Relaxed surfaces of Mn2MgZnPd8Ba8 (P2/m)

Miller indices refer to the conventional cell with roughly a = 7.8 Å, b = 8.9 Å, c = 9.4 Å, beta = 90.0°. A slab's termination, or an adsorbate's site, needn't be the most stable one. Unless it was free, the lattice is the bulk crystal's, which may come from another functional.

A (001) slab (32 Ba, 4 Mg, 8 Mn, 32 Pd and 4 Zn atoms, net moment 0.3 μB), relaxed in r2SCAN+rVV10:
80
Lattice="8.9787 0 0 0 15.4798 0 0 0 30.4119" pbc="T T F"
Ba 2.277 2.559 7.984
Ba 6.702 2.559 7.982
Ba 0.004 6.446 7.965
Ba 4.49 6.406 7.977
Ba 2.277 10.299 7.982
Ba 6.702 10.299 7.984
Ba 4.488 14.145 7.977
Ba 8.974 14.186 7.965
Pd 0 1.251 9.887
Pd 4.49 1.265 9.898
Pd 2.282 5.14 9.898
Pd 6.699 5.14 9.896
Pd 0 8.99 9.887
Pd 4.488 9.004 9.898
Pd 2.28 12.88 9.896
Pd 6.696 12.88 9.898
Mg 0.001 3.847 10.548
Zn 4.491 3.847 10.535
Mn 2.245 7.719 10.54
Mn 6.736 7.72 10.538
Zn 4.487 11.587 10.535
Mg 8.977 11.587 10.548
Mn 2.243 15.46 10.538
Mn 6.733 15.459 10.54
Pd 4.491 6.427 11.143
Pd 4.488 14.166 11.143
Pd 2.289 2.558 11.151
Pd 6.695 2.559 11.151
Pd 0.001 6.449 11.158
Pd 2.284 10.299 11.151
Pd 6.69 10.298 11.151
Pd -0.001 14.189 11.158
Ba 0.009 1.243 13.147
Ba 4.499 1.291 13.129
Ba 2.287 5.141 13.129
Ba 6.695 5.142 13.128
Ba 4.48 9.031 13.129
Ba 8.97 8.983 13.147
Ba 2.283 12.882 13.128
Ba 6.692 12.881 13.129
Ba 2.283 2.487 17.283
Ba 6.692 2.488 17.283
Ba 4.48 6.338 17.283
Ba 8.97 6.386 17.265
Ba 2.287 10.228 17.283
Ba 6.695 10.227 17.283
Ba 0.009 14.126 17.265
Ba 4.499 14.078 17.283
Pd -0.001 1.18 19.254
Pd 4.488 1.202 19.269
Pd 2.284 5.07 19.261
Pd 6.69 5.07 19.26
Pd 0.001 8.92 19.254
Pd 4.491 8.942 19.269
Pd 2.289 12.81 19.26
Pd 6.695 12.81 19.261
Zn 4.487 3.781 19.876
Mg 8.977 3.782 19.864
Mn 2.245 7.649 19.871
Mn 6.736 7.649 19.874
Mg 0.001 11.522 19.864
Zn 4.491 11.521 19.876
Mn 2.243 15.389 19.874
Mn 6.733 15.389 19.871
Pd 2.28 2.488 20.516
Pd 6.696 2.489 20.514
Pd 0 6.378 20.525
Pd 4.488 6.364 20.514
Pd 2.282 10.229 20.514
Pd 6.699 10.228 20.516
Pd 0 14.118 20.525
Pd 4.49 14.104 20.514
Ba 4.488 1.223 22.435
Ba 8.974 1.183 22.447
Ba 2.277 5.07 22.43
Ba 6.702 5.07 22.428
Ba 0.004 8.923 22.447
Ba 4.49 8.963 22.435
Ba 2.277 12.81 22.428
Ba 6.702 12.81 22.43
